Relaxed point defects in Ga6Te5Se (Cmc21)

Each is one defect in a periodic cell, named by the atoms that it adds and removes. Nearby atoms may have rearranged, and its site needn't be the most stable one. Unless it was free, the lattice is the bulk crystal's, which may come from another functional.

One interstitial Ga atom (Ga37Se6Te30, charge +3), loosely relaxed in r2SCAN+rVV10:
73
Lattice="-12.0655 0 0 -6.0327 10.4498 0 0 0 -16.7736" pbc="T T T"
Ga -12.126 4.47 -16.339
Te -8.036 9.296 -15.052
Te -8.035 2.328 -15.008
Te -3.987 2.339 -15.02
Te -16.035 9.304 -15.028
Te -10.07 5.785 -14.883
Se -6.014 5.786 -14.864
Se -12.044 9.295 -14.852
Te -14.021 5.793 -14.85
Se -12.029 2.394 -14.701
Ga -7.851 6.982 -13.754
Ga -18.069 10.448 -13.77
Ga -6.011 3.553 -13.731
Ga -4.191 6.988 -13.747
Ga -13.962 10.422 -13.72
Ga -10.116 10.419 -13.746
Ga -10.007 3.413 -13.593
Ga -2.001 3.4 -13.599
Ga -12.027 7.156 -13.626
Ga -12.037 0.043 -11.313
Ga -6.004 3.452 -11.301
Ga -16.035 6.911 -11.301
Ga -8.016 6.924 -11.314
Ga -13.996 10.44 -11.291
Ga -10.056 10.422 -11.315
Ga -10.011 3.44 -11.182
Ga -1.984 3.438 -11.189
Ga -12.033 7.016 -11.208
Te -5.994 5.788 -10.051
Te -16.057 9.27 -10.114
Te -8.005 9.267 -10.099
Te -7.974 2.286 -9.982
Te -4.022 2.274 -10.004
Te -14.038 5.797 -10.003
Te -10.007 5.812 -10.016
Te -12.031 2.289 -9.941
Te -12.021 9.317 -9.932
Te -10.081 1.139 -6.73
Te -2.063 1.126 -6.737
Te -8.034 4.664 -6.733
Te -4.093 4.661 -6.734
Te -14.132 8.167 -6.717
Te -10.065 8.173 -6.717
Se -6.056 8.136 -6.571
Se -6.067 1.169 -6.532
Se -12.099 4.644 -6.547
Ga -14.069 3.507 -5.556
Ga -10.121 3.522 -5.557
Ga -12.093 6.912 -5.563
Ga -7.979 7.03 -5.478
Ga -4.134 7.018 -5.461
Ga -6.07 10.36 -5.475
Ga -7.988 0.07 -5.429
Ga -4.141 0.069 -5.421
Ga -6.061 3.391 -5.432
Ga -9.906 3.398 -3.141
Ga -2.208 3.386 -3.144
Ga -12.099 7.171 -3.141
Ga -8.06 0.027 -2.993
Ga -4.086 0.043 -2.993
Ga -6.059 3.444 -2.996
Ga -8.037 6.995 -3.047
Ga -4.083 6.978 -3.029
Ga -6.07 10.396 -3.046
Te -12.087 4.645 -2.215
Te -10.117 1.166 -1.758
Te -8.062 4.667 -1.753
Te -10.075 8.136 -1.769
Te -6.075 1.159 -1.65
Te -2.017 1.163 -1.747
Te -4.045 4.656 -1.738
Te -14.113 8.128 -1.747
Te -6.06 8.12 -1.682

One interstitial Ga atom (Ga37Se6Te30, charge -1), loosely relaxed in r2SCAN+rVV10:
73
Lattice="-12.0655 0 0 -6.0327 10.4498 0 0 0 -16.7736" pbc="T T T"
Te -14.097 5.75 -15.205
Te -9.923 5.733 -15.148
Te -8.036 9.26 -15.053
Te -8.034 2.269 -15.011
Te -4.005 2.332 -15.032
Te -16.055 9.294 -15
Se -12.047 9.352 -15.016
Se -12.014 2.3 -14.891
Se -6.004 5.768 -14.932
Ga -12.011 7.06 -14.01
Ga -12.064 0.075 -13.802
Ga -13.913 3.472 -13.804
Ga -6.043 3.551 -13.786
Ga -7.913 6.88 -13.82
Ga -4.043 6.879 -13.838
Ga -10.137 10.4 -13.824
Ga -10.13 3.444 -13.732
Ga -13.947 10.32 -13.702
Ga -11.895 5.284 -12.169
Ga -13.452 7.865 -12.083
Ga -0.01 0.008 -11.378
Ga -2.016 3.398 -11.389
Ga -8.007 6.903 -11.392
Ga -4.02 6.939 -11.409
Ga -10.152 10.371 -11.39
Ga -7.97 0.099 -11.258
Ga -9.966 3.395 -11.281
Ga -6.017 3.525 -11.335
Te -14.008 5.776 -10.179
Te -10.036 5.788 -10.162
Te -8.063 9.259 -10.168
Te -4.037 2.256 -10.108
Te -12.084 9.193 -10.056
Te -16.092 9.293 -10.133
Te -12.058 2.282 -10.045
Te -5.998 5.831 -10.018
Te -7.954 2.352 -9.931
Te -2.005 1.139 -6.684
Te -10.045 1.154 -6.687
Te -8.034 4.638 -6.678
Te -4.002 4.64 -6.7
Te -14.074 8.104 -6.694
Te -10.044 8.119 -6.692
Se -6.02 1.14 -6.553
Se -12.058 4.632 -6.552
Se -6.027 8.117 -6.545
Ga -6.014 3.368 -5.452
Ga -7.951 0.031 -5.445
Ga -4.094 0.03 -5.43
Ga -13.984 3.517 -5.441
Ga -10.126 3.523 -5.435
Ga -12.056 6.856 -5.442
Ga -7.955 7.008 -5.43
Ga -4.097 7.003 -5.435
Ga -6.022 10.339 -5.432
Ga -8 0 -3.014
Ga -6.029 3.416 -3.027
Ga -14.039 3.475 -3.012
Ga -10.066 3.478 -3.008
Ga -12.061 6.903 -3.011
Ga -8.002 6.964 -3.001
Ga -4.047 6.96 -3.008
Ga -10.077 10.442 -3.002
Ga -6.019 10.388 -3
Te -10.043 1.141 -1.756
Te -8.025 4.619 -1.76
Te -4.028 4.615 -1.779
Te -14.07 8.108 -1.759
Te -10.056 8.1 -1.754
Te -6.024 1.138 -1.668
Te -2.001 1.138 -1.749
Te -12.056 4.613 -1.668
Te -6.024 8.101 -1.652

One interstitial Ga atom (Ga37Se6Te30, charge -3), loosely relaxed in r2SCAN+rVV10:
73
Lattice="-12.0655 0 0 -6.0327 10.4498 0 0 0 -16.7736" pbc="T T T"
Te -4.165 2.273 -15.363
Se -6.236 5.712 -15.277
Te -16.05 9.33 -15.2
Se -12.029 2.301 -15.056
Te -8.058 9.285 -15.069
Te -8.115 2.241 -15.034
Te -14.219 5.71 -15.033
Te -10.218 5.786 -15.028
Se -12.105 9.143 -14.852
Ga -4.201 0.022 -13.967
Ga -6.051 3.583 -14.013
Ga -8.03 6.813 -13.969
Ga -4.404 6.87 -14.029
Ga -11.997 0.118 -13.939
Ga -2.076 3.197 -13.817
Ga -10.205 3.434 -13.837
Ga -13.977 10.292 -13.809
Ga -10.915 7.656 -12.979
Ga -13.658 6.153 -12.467
Ga -5.912 3.607 -11.564
Ga -15.844 7.014 -11.632
Ga -3.995 0.049 -11.528
Ga -11.982 0.106 -11.499
Ga -7.943 6.952 -11.527
Ga -10.076 3.501 -11.402
Ga -13.9 3.866 -11.353
Ga -14.003 10.437 -11.382
Ga -12.144 6.943 -10.673
Te -7.935 2.393 -10.284
Te -3.919 2.445 -10.28
Te -7.979 9.314 -10.303
Te -5.831 5.883 -10.232
Te -16.061 9.288 -10.199
Te -12.048 2.351 -10.09
Te -9.837 5.776 -10.019
Te -11.958 9.504 -9.939
Te -13.917 5.756 -9.134
Te -2.068 1.117 -6.661
Te -10.077 1.155 -6.659
Te -14.096 8.123 -6.701
Te -8.068 4.578 -6.612
Te -4.097 4.565 -6.6
Te -10.084 8.103 -6.63
Se -6.095 1.13 -6.461
Se -12.062 4.59 -6.476
Se -6.066 8.082 -6.512
Ga -4.163 0.029 -5.375
Ga -14.021 3.488 -5.408
Ga -12.119 6.837 -5.415
Ga -7.99 6.959 -5.392
Ga -4.103 6.979 -5.433
Ga -6.057 10.326 -5.435
Ga -6.09 3.324 -5.307
Ga -10.16 3.477 -5.334
Ga -14.072 10.426 -5.345
Ga -2.016 3.471 -2.978
Ga -12.135 6.9 -2.979
Ga -8.053 6.912 -2.963
Ga -4.062 6.968 -3.001
Ga -6.077 10.388 -3.006
Ga -8.067 0.045 -2.928
Ga -6.093 3.372 -2.882
Ga -10.107 3.459 -2.921
Ga -10.149 10.435 -2.945
Te -10.157 1.127 -1.675
Te -2.052 1.124 -1.732
Te -4.059 4.631 -1.731
Te -14.12 8.113 -1.699
Te -10.1 8.078 -1.732
Te -6.069 8.094 -1.666
Te -12.115 4.612 -1.623
Te -8.094 4.606 -1.641
Te -6.076 1.088 -1.523

One interstitial Ga atom (Ga37Se6Te30, charge +2, atomic moments summing to 0.6 μB), loosely relaxed in r2SCAN+rVV10:
73
Lattice="-12.0655 0 0 -6.0327 10.4498 0 0 0 -16.7736" pbc="T T T"
Ga -12.111 4.485 -16.327
Te -8.025 2.328 -15.018
Te -3.982 2.342 -15.015
Te -16.05 9.305 -15.03
Te -8.027 9.299 -15.03
Te -14.05 5.812 -14.888
Te -10.026 5.799 -14.894
Se -6.006 5.804 -14.859
Se -12.036 9.298 -14.862
Se -12.02 2.358 -14.696
Ga -12.032 0.001 -13.733
Ga -6.01 3.565 -13.743
Ga -7.846 6.983 -13.724
Ga -4.179 6.997 -13.72
Ga -12.023 7.137 -13.665
Ga -13.966 10.417 -13.743
Ga -10.111 10.42 -13.743
Ga -10.008 3.416 -13.603
Ga -1.979 3.418 -13.615
Ga -12.03 0.015 -11.292
Ga -6.009 3.478 -11.313
Ga -16.058 6.929 -11.286
Ga -8 6.94 -11.295
Ga -14.003 10.447 -11.316
Ga -10.05 10.429 -11.316
Ga -10.022 3.438 -11.19
Ga -14.055 3.45 -11.204
Ga -12.031 7.01 -11.248
Te -16.039 9.278 -10.075
Te -8.01 9.274 -10.062
Te -7.975 2.292 -9.988
Te -4.027 2.288 -10.009
Te -14.038 5.807 -10.006
Te -10.012 5.809 -10.02
Te -6.002 5.791 -10.009
Te -12.031 9.311 -9.961
Te -12.043 2.29 -9.947
Te -10.078 1.135 -6.734
Te -2.051 1.118 -6.744
Te -8.039 4.665 -6.741
Te -4.084 4.674 -6.745
Te -14.132 8.147 -6.732
Te -10.05 8.167 -6.725
Se -12.103 4.648 -6.551
Se -6.058 8.132 -6.56
Se -6.068 1.168 -6.528
Ga -14.076 3.502 -5.562
Ga -10.123 3.519 -5.557
Ga -12.089 6.919 -5.56
Ga -7.978 7.021 -5.456
Ga -6.061 10.356 -5.456
Ga -7.991 0.048 -5.437
Ga -4.132 0.063 -5.43
Ga -6.053 3.4 -5.44
Ga -4.132 7.021 -5.447
Ga -2.215 3.379 -3.153
Ga -9.922 3.394 -3.148
Ga -12.102 7.16 -3.145
Ga -8.058 0.024 -3.001
Ga -4.093 0.034 -2.997
Ga -6.065 3.437 -3.003
Ga -8.045 6.982 -3.029
Ga -4.087 6.975 -3.019
Ga -6.075 10.399 -3.029
Te -12.103 4.638 -2.225
Te -10.112 1.16 -1.753
Te -10.083 8.132 -1.76
Te -2.03 1.162 -1.743
Te -8.07 4.649 -1.75
Te -4.053 4.646 -1.742
Te -14.118 8.131 -1.748
Te -6.068 8.119 -1.674
Te -6.076 1.155 -1.65

One interstitial Ga atom (Ga37Se6Te30, charge -2, atomic moments summing to 0.5 μB), loosely relaxed in r2SCAN+rVV10:
73
Lattice="-12.0655 0 0 -6.0327 10.4498 0 0 0 -16.7736" pbc="T T T"
Se -6.24 5.705 -15.254
Te -4.1 2.32 -15.199
Te -14.226 5.787 -15.188
Te -16.084 9.373 -15.182
Te -8.119 2.244 -15.055
Te -8.075 9.284 -15.079
Te -10.208 5.793 -15.019
Se -12.077 2.348 -14.94
Se -12.087 9.174 -14.845
Ga -4.394 6.891 -14.083
Ga -6.095 3.591 -13.961
Ga -8.023 6.831 -13.951
Ga -4.173 0.006 -13.904
Ga -12.055 0.109 -13.899
Ga -2.03 3.428 -13.842
Ga -10.167 3.453 -13.806
Ga -13.976 10.31 -13.807
Ga -10.87 7.672 -13.007
Ga -13.651 6.233 -12.603
Ga -15.874 6.974 -11.663
Ga -12.012 0.059 -11.474
Ga -5.959 3.581 -11.52
Ga -7.957 6.952 -11.506
Ga -10.037 10.437 -11.473
Ga -10.048 3.48 -11.377
Ga -14.006 10.43 -11.381
Ga -13.941 3.842 -11.321
Ga -12.071 6.932 -10.774
Te -3.942 2.414 -10.275
Te -7.949 2.354 -10.217
Te -5.837 5.871 -10.226
Te -16.063 9.247 -10.23
Te -7.984 9.288 -10.234
Te -12.053 2.334 -10.11
Te -9.829 5.751 -9.995
Te -11.988 9.459 -9.922
Te -13.929 5.741 -9.317
Te -10.079 1.133 -6.664
Te -2.061 1.116 -6.664
Te -8.059 4.583 -6.627
Te -4.085 4.575 -6.61
Te -14.102 8.115 -6.638
Te -10.087 8.096 -6.628
Se -6.078 1.129 -6.473
Se -12.074 4.588 -6.489
Se -6.063 8.074 -6.511
Ga -8.014 0.009 -5.365
Ga -4.148 0.019 -5.377
Ga -14.022 3.484 -5.404
Ga -10.158 3.479 -5.373
Ga -12.104 6.822 -5.399
Ga -7.989 6.959 -5.393
Ga -4.123 6.964 -5.406
Ga -6.066 10.314 -5.428
Ga -6.078 3.333 -5.33
Ga -10.106 3.467 -2.959
Ga -2.019 3.465 -2.975
Ga -12.116 6.89 -2.968
Ga -8.059 6.916 -2.964
Ga -4.082 6.951 -2.975
Ga -6.079 10.38 -2.999
Ga -8.058 0.011 -2.942
Ga -6.09 3.383 -2.906
Ga -10.135 10.43 -2.949
Te -10.132 1.133 -1.717
Te -2.047 1.123 -1.722
Te -8.097 4.6 -1.665
Te -4.066 4.611 -1.723
Te -14.117 8.101 -1.713
Te -10.097 8.081 -1.719
Te -6.081 8.092 -1.652
Te -6.074 1.093 -1.561
Te -12.107 4.598 -1.632

One interstitial Te atom (Ga36Se6Te31, charge +2), loosely relaxed in r2SCAN+rVV10:
73
Lattice="-12.0655 0 0 -6.0327 10.4498 0 0 0 -16.7736" pbc="T T T"
Te -2.489 0.605 -16.733
Te -8.014 2.278 -14.965
Te -10.02 5.764 -14.958
Te -16.025 9.279 -14.961
Te -14.018 5.8 -14.938
Se -11.999 2.31 -14.766
Te -3.928 2.335 -14.78
Se -5.981 5.759 -14.808
Se -11.972 9.282 -14.801
Te -7.928 9.179 -14.55
Ga -10.082 3.401 -13.667
Ga -6.103 3.578 -13.676
Ga -4.053 6.911 -13.688
Ga -12.004 7.058 -13.677
Ga -13.93 10.361 -13.69
Ga -11.866 0.143 -13.574
Ga -13.851 3.486 -13.618
Ga -7.939 6.65 -13.605
Ga -10.154 10.354 -13.53
Ga -16.072 6.948 -11.26
Ga -14.006 10.395 -11.256
Ga -11.965 0.062 -11.16
Ga -10.045 3.44 -11.238
Ga -13.982 3.475 -11.199
Ga -5.962 3.475 -11.227
Ga -7.991 6.91 -11.189
Ga -12.014 7.004 -11.239
Ga -10.061 10.414 -11.12
Te -7.99 2.292 -10.037
Te -3.958 2.33 -9.967
Te -14.033 5.819 -10.002
Te -10.029 5.772 -9.988
Te -16.018 9.257 -9.965
Te -7.965 9.263 -10.007
Te -5.975 5.776 -9.941
Te -12.053 9.266 -9.863
Te -12.017 2.343 -9.846
Te -10.058 1.228 -6.785
Te -10.082 8.101 -6.82
Se -6.131 1.22 -6.724
Te -2.061 1.193 -6.691
Se -12.064 4.707 -6.672
Te -8.062 4.661 -6.707
Te -4.074 4.721 -6.735
Se -6.065 8.121 -6.699
Te -14.128 8.153 -6.671
Ga -4.261 0.028 -5.679
Ga -14.004 3.647 -5.598
Ga -6.006 10.334 -5.629
Ga -7.994 0.111 -5.498
Ga -6.044 3.385 -5.505
Ga -10.181 3.573 -5.502
Ga -12.083 6.897 -5.501
Ga -7.978 7.06 -5.526
Ga -4.182 7.07 -5.459
Ga -10.413 10.339 -3.278
Ga -14.067 3.859 -3.172
Ga -17.937 10.336 -3.211
Ga -8.056 0.079 -3.055
Ga -6.06 3.449 -3.072
Ga -10.128 3.536 -3.074
Ga -12.12 6.937 -3.064
Ga -8.036 7.016 -3.093
Ga -4.139 7.062 -3.013
Te -2.12 1.216 -2.639
Te -10.098 8.15 -1.857
Te -10.122 1.205 -1.797
Te -8.073 4.673 -1.833
Te -4.079 4.7 -1.791
Te -14.121 8.173 -1.808
Te -6.062 1.18 -1.689
Te -12.091 4.662 -1.668
Te -6.135 8.215 -1.664

One interstitial Te atom (Ga36Se6Te31, charge -2), loosely relaxed in r2SCAN+rVV10:
73
Lattice="-12.0655 0 0 -6.0327 10.4498 0 0 0 -16.7736" pbc="T T T"
Te -3.859 2.236 -15.55
Te -8.093 2.379 -15.266
Se -6.203 5.984 -15.158
Se -12.11 2.31 -15.061
Te -10.134 5.904 -15.054
Te -8.115 9.378 -15.069
Te -14.186 5.77 -14.958
Te -16.075 9.279 -15.001
Se -12.092 9.396 -14.878
Ga -10.19 3.388 -14.009
Ga -12.075 0.13 -13.885
Ga -7.996 0.137 -13.864
Ga -4.119 0.224 -13.89
Ga -2.063 3.265 -13.919
Ga -7.973 7.047 -13.882
Ga -4.335 6.815 -13.84
Ga -12.163 7.138 -13.847
Ga -7.44 4.341 -13.349
Te -5.135 3.386 -12.736
Ga -9.873 3.572 -11.595
Ga -12.049 0.118 -11.451
Ga -8 0.11 -11.425
Ga -4.028 0.212 -11.41
Ga -2.075 3.332 -11.429
Ga -4.181 6.894 -11.407
Ga -7.98 6.959 -11.441
Ga -12.129 7.05 -11.44
Ga -5.903 3.565 -10.375
Te -14.134 5.752 -10.265
Te -10.083 5.858 -10.252
Te -11.938 2.417 -10.176
Te -16.077 9.32 -10.236
Te -8.03 9.348 -10.235
Te -12.047 9.361 -10.137
Te -8.162 2.312 -9.929
Te -6.082 6.102 -9.704
Te -3.778 2.211 -9.594
Te -13.987 8.09 -6.665
Te -9.963 8.109 -6.656
Te -9.963 1.136 -6.643
Te -1.853 1.103 -6.605
Te -7.971 4.616 -6.605
Te -3.939 4.634 -6.62
Se -5.939 1.138 -6.485
Se -11.975 4.607 -6.504
Se -5.931 8.103 -6.495
Ga -7.879 0.012 -5.397
Ga -3.983 0.026 -5.388
Ga -5.946 3.36 -5.369
Ga -13.899 3.49 -5.386
Ga -10.061 3.487 -5.366
Ga -11.974 6.837 -5.397
Ga -16.071 7.003 -5.373
Ga -7.868 7.009 -5.384
Ga -17.952 10.3 -5.359
Ga -13.969 3.451 -2.959
Ga -11.986 6.897 -2.964
Ga -7.928 6.976 -2.958
Ga -17.979 10.378 -2.964
Ga -13.972 10.433 -2.968
Ga -9.971 10.444 -2.961
Ga -5.957 3.41 -2.943
Ga -10.011 3.451 -2.939
Ga -16.034 6.97 -2.949
Te -9.967 1.117 -1.686
Te -1.888 1.112 -1.711
Te -7.97 4.629 -1.718
Te -3.945 4.624 -1.723
Te -13.984 8.101 -1.693
Te -9.984 8.108 -1.715
Te -5.953 1.105 -1.636
Te -12 4.608 -1.614
Te -5.953 8.104 -1.61

One interstitial Te atom (Ga36Se6Te31, charge -4), loosely relaxed in r2SCAN+rVV10:
73
Lattice="-12.0655 0 0 -6.0327 10.4498 0 0 0 -16.7736" pbc="T T T"
Te -14.081 5.964 -15.543
Te -4.015 2.248 -15.18
Se -12.017 2.033 -15.124
Te -16.02 9.155 -15.085
Te -8.064 2.328 -14.991
Te -10.135 5.666 -14.958
Te -8.041 9.114 -15.041
Se -12.11 9.234 -15.021
Se -5.968 5.696 -14.816
Ga -15.937 6.756 -13.869
Ga -12.263 6.986 -13.922
Ga -18.009 10.387 -13.902
Ga -13.983 10.363 -13.873
Ga -10.2 10.352 -13.948
Ga -10.355 3.219 -13.81
Ga -5.928 3.424 -13.796
Ga -7.98 6.747 -13.81
Ga -1.965 1.787 -13.282
Te -13.798 4.282 -12.708
Ga -3.918 0.035 -11.521
Ga -0.085 0.048 -11.476
Ga -10.266 3.325 -11.387
Ga -5.975 3.41 -11.357
Ga -15.932 6.848 -11.384
Ga -8.047 6.821 -11.405
Ga -12.237 6.917 -11.425
Ga -14.035 10.383 -11.441
Ga -14.059 3.584 -10.324
Te -8.078 2.27 -10.199
Te -10.158 5.709 -10.222
Te -8.037 9.183 -10.213
Te -16.096 9.256 -10.229
Te -5.979 5.756 -10.118
Te -12.016 9.299 -10.143
Te -4.144 2.151 -9.855
Te -11.982 2.096 -9.725
Te -14.049 6.11 -9.537
Te -9.966 8.002 -7.044
Se -6.185 1.395 -6.68
Te -10.111 1.273 -6.555
Te -8.025 4.747 -6.65
Te -4.006 4.725 -6.554
Te -14.029 8.352 -6.612
Te -2.208 1.086 -6.538
Se -12.151 4.657 -6.468
Se -5.982 8.274 -6.496
Ga -11.937 7.011 -5.56
Ga -7.989 7.152 -5.511
Ga -7.933 0.27 -5.389
Ga -6.061 3.437 -5.38
Ga -10.149 3.665 -5.411
Ga -16.106 7.154 -5.417
Ga -0.1 0.04 -5.337
Ga -14.044 3.438 -5.318
Ga -10.683 10.218 -5.313
Ga -3.924 0.681 -3.068
Ga -8.033 7.247 -3.072
Ga -11.892 7.294 -3.139
Ga -7.885 0.288 -2.99
Ga -10.045 3.7 -2.99
Ga -16.029 7.137 -3.004
Ga -12.058 0.163 -2.9
Ga -6.039 3.549 -2.945
Ga -13.958 3.583 -2.882
Te -13.982 8.352 -1.857
Te -9.996 1.353 -1.756
Te -4 4.782 -1.769
Te -8.024 4.904 -1.776
Te -11.988 4.974 -1.752
Te -9.968 8.524 -1.832
Te -5.982 8.244 -1.691
Te -6.07 1.374 -1.453
Te -1.806 1.381 -1.414

One interstitial Te atom (Ga36Se6Te31, charge +1, atomic moments summing to 0.6 μB), relaxed in r2SCAN+rVV10:
73
Lattice="-12.0655 0 0 -6.0327 10.4498 0 0 0 -16.7736" pbc="T T T"
Te -10.025 5.791 -14.955
Te -8.017 2.297 -14.911
Te -3.95 2.278 -14.95
Te -14.052 5.79 -14.908
Te -16.069 9.294 -14.95
Se -5.991 5.753 -14.778
Se -12.012 9.272 -14.769
Se -12.013 2.306 -14.732
Te -7.965 9.188 -14.283
Ga -13.96 3.414 -13.651
Ga -5.969 3.526 -13.684
Ga -4.082 6.929 -13.672
Ga -12.023 7.043 -13.66
Ga -13.971 10.365 -13.674
Ga -10.1 3.437 -13.649
Ga -4.189 0.005 -13.539
Ga -11.85 0.17 -13.5
Ga -7.942 6.607 -13.549
Ga -14.041 3.444 -11.221
Ga -10.063 3.471 -11.219
Ga -5.972 3.498 -11.243
Ga -12.025 7.004 -11.228
Ga -4.044 6.969 -11.241
Ga -14.038 10.405 -11.236
Ga -4.078 0.022 -11.129
Ga -11.956 0.09 -11.096
Ga -8.017 6.887 -11.147
Te -8 2.316 -10.037
Te -14.058 5.807 -10.032
Te -8.005 9.287 -10.034
Te -3.992 2.345 -9.907
Te -10.063 5.779 -9.933
Te -5.991 5.778 -9.906
Te -16.027 9.26 -9.909
Te -12.073 9.271 -9.862
Te -12.046 2.384 -9.831
Te -10.045 1.231 -6.809
Te -4.071 4.71 -6.772
Te -10.072 8.126 -6.823
Se -6.113 1.216 -6.718
Te -2.062 1.195 -6.722
Se -12.058 4.707 -6.7
Te -8.065 4.667 -6.705
Se -6.071 8.112 -6.73
Te -14.114 8.151 -6.7
Ga -6.002 10.334 -5.673
Ga -4.235 0.039 -5.64
Ga -13.998 3.643 -5.625
Ga -7.987 0.107 -5.515
Ga -6.039 3.392 -5.517
Ga -10.19 3.567 -5.514
Ga -12.071 6.892 -5.523
Ga -7.981 7.07 -5.527
Ga -4.172 7.058 -5.514
Ga -17.981 10.381 -3.267
Ga -14.061 3.865 -3.212
Ga -10.33 10.389 -3.236
Ga -8.048 0.079 -3.074
Ga -10.132 3.533 -3.084
Ga -6.058 3.456 -3.085
Ga -12.084 6.955 -3.091
Ga -8.046 7.036 -3.092
Ga -4.129 7.054 -3.075
Te -2.086 1.277 -2.582
Te -8.074 4.681 -1.853
Te -14.115 8.163 -1.858
Te -10.122 1.195 -1.831
Te -4.072 4.714 -1.829
Te -10.101 8.165 -1.843
Te -6.058 1.188 -1.706
Te -12.09 4.679 -1.695
Te -6.111 8.233 -1.719
Te -1.962 0.13 -0.005

One interstitial Te atom (Ga36Se6Te31, charge -1, atomic moments summing to 0.6 μB), loosely relaxed in r2SCAN+rVV10:
73
Lattice="-12.0655 0 0 -6.0327 10.4498 0 0 0 -16.7736" pbc="T T T"
Te -3.797 2.174 -15.36
Te -8.1 2.371 -15.237
Se -6.196 6.071 -15.223
Te -10.147 5.914 -15.068
Se -12.07 2.327 -14.986
Te -14.167 5.769 -14.961
Te -16.072 9.323 -15.022
Te -8.113 9.404 -15.039
Se -12.083 9.387 -14.861
Ga -10.158 3.443 -13.95
Ga -4.315 6.861 -13.876
Ga -7.989 7.045 -13.883
Ga -12.06 0.131 -13.837
Ga -7.988 0.116 -13.832
Ga -4.119 0.109 -13.769
Ga -1.96 3.321 -13.82
Ga -12.157 7.136 -13.823
Ga -7.42 4.397 -13.474
Te -5.086 3.567 -12.896
Ga -9.958 3.533 -11.52
Ga -8.003 0.045 -11.4
Ga -12.056 0.09 -11.405
Ga -7.979 6.932 -11.442
Ga -4.151 6.913 -11.441
Ga -12.104 7.03 -11.414
Ga -4.028 0.101 -11.31
Ga -2.017 3.368 -11.347
Ga -5.89 3.482 -10.492
Te -14.127 5.784 -10.227
Te -10.063 5.84 -10.215
Te -16.085 9.292 -10.195
Te -8.013 9.294 -10.169
Te -11.943 2.379 -10.086
Te -12.065 9.314 -10.062
Te -8.135 2.288 -9.972
Te -6.053 6.011 -9.788
Te -3.784 2.195 -9.64
Te -14.001 8.095 -6.667
Te -9.98 8.109 -6.671
Te -9.976 1.135 -6.643
Te -1.879 1.11 -6.623
Te -7.981 4.625 -6.63
Te -3.952 4.639 -6.632
Se -5.96 1.144 -6.514
Se -11.98 4.621 -6.535
Se -5.941 8.111 -6.505
Ga -7.885 0.015 -5.406
Ga -4.015 0.028 -5.419
Ga -5.963 3.362 -5.391
Ga -13.9 3.504 -5.422
Ga -10.071 3.499 -5.389
Ga -11.986 6.841 -5.409
Ga -16.083 7.007 -5.38
Ga -7.881 7.014 -5.403
Ga -17.983 10.314 -5.374
Ga -5.969 3.415 -2.965
Ga -13.969 3.476 -2.997
Ga -10.023 3.466 -2.965
Ga -11.993 6.898 -2.975
Ga -16.042 6.973 -2.956
Ga -7.934 6.976 -2.976
Ga -17.988 10.386 -2.974
Ga -13.982 10.432 -2.976
Ga -10 10.445 -2.993
Te -1.918 1.134 -1.759
Te -9.976 1.135 -1.708
Te -7.983 4.629 -1.736
Te -3.952 4.619 -1.742
Te -13.992 8.101 -1.703
Te -9.987 8.116 -1.735
Te -5.962 1.115 -1.649
Te -12.007 4.61 -1.628
Te -5.963 8.117 -1.629

One interstitial Se atom (Ga36Se7Te30, charge +2), relaxed in r2SCAN+rVV10:
73
Lattice="-12.0655 0 0 -6.0327 10.4498 0 0 0 -16.7736" pbc="T T T"
Se -12.111 2.125 -15.544
Te -9.961 6.004 -15.314
Te -8.022 2.338 -15.069
Te -13.993 5.906 -15.067
Te -16.07 9.311 -15.055
Te -4.001 2.356 -14.956
Se -5.989 5.839 -14.967
Te -8.024 9.275 -15.034
Se -12.056 9.357 -14.976
Ga -10.319 3.507 -14.561
Ga -13.758 3.433 -14.274
Ga -12.045 0.201 -13.882
Ga -6.049 3.673 -13.805
Ga -7.924 6.889 -13.808
Ga -4.089 6.939 -13.819
Ga -11.923 7.14 -13.847
Ga -13.987 10.409 -13.819
Ga -10.127 10.37 -13.817
Se -11.679 3.887 -12.569
Ga -12.048 0.172 -11.382
Ga -6.068 3.62 -11.386
Ga -7.971 6.919 -11.362
Ga -4.046 6.967 -11.399
Ga -11.911 7.087 -11.388
Ga -14.057 10.448 -11.404
Ga -10.085 10.387 -11.398
Ga -13.888 3.466 -10.788
Ga -10.283 3.546 -10.582
Te -4.071 2.313 -10.202
Te -16.094 9.315 -10.172
Te -8.012 9.301 -10.179
Te -8.027 2.331 -10.136
Te -13.978 5.957 -10.139
Te -5.975 5.841 -9.986
Te -12.083 9.374 -10.008
Te -9.986 6.027 -9.852
Te -12.127 2.089 -9.434
Te -10.068 1.145 -6.601
Te -2.099 1.114 -6.558
Te -8.065 4.625 -6.635
Te -4.036 4.646 -6.648
Te -14.108 8.114 -6.643
Te -10.079 8.149 -6.622
Se -6.08 1.161 -6.529
Se -12.09 4.625 -6.509
Se -6.056 8.125 -6.523
Ga -7.962 0.029 -5.385
Ga -4.21 0.038 -5.362
Ga -6.043 3.371 -5.398
Ga -14.023 3.524 -5.391
Ga -10.159 3.53 -5.386
Ga -12.091 6.855 -5.412
Ga -7.977 7.011 -5.408
Ga -4.136 7.015 -5.392
Ga -6.068 10.326 -5.381
Ga -4.13 0.004 -2.959
Ga -6.051 3.422 -2.963
Ga -10.101 3.485 -2.962
Ga -2.016 3.488 -2.965
Ga -12.096 6.919 -2.979
Ga -8.038 6.983 -2.979
Ga -4.082 6.971 -2.962
Ga -6.068 10.384 -2.955
Ga -8.018 0.001 -2.945
Te -2.077 1.129 -1.76
Te -10.077 1.14 -1.739
Te -8.061 4.639 -1.733
Te -4.052 4.633 -1.715
Te -14.1 8.108 -1.715
Te -10.09 8.126 -1.747
Te -6.061 1.162 -1.578
Te -12.094 4.631 -1.647
Te -6.065 8.104 -1.616
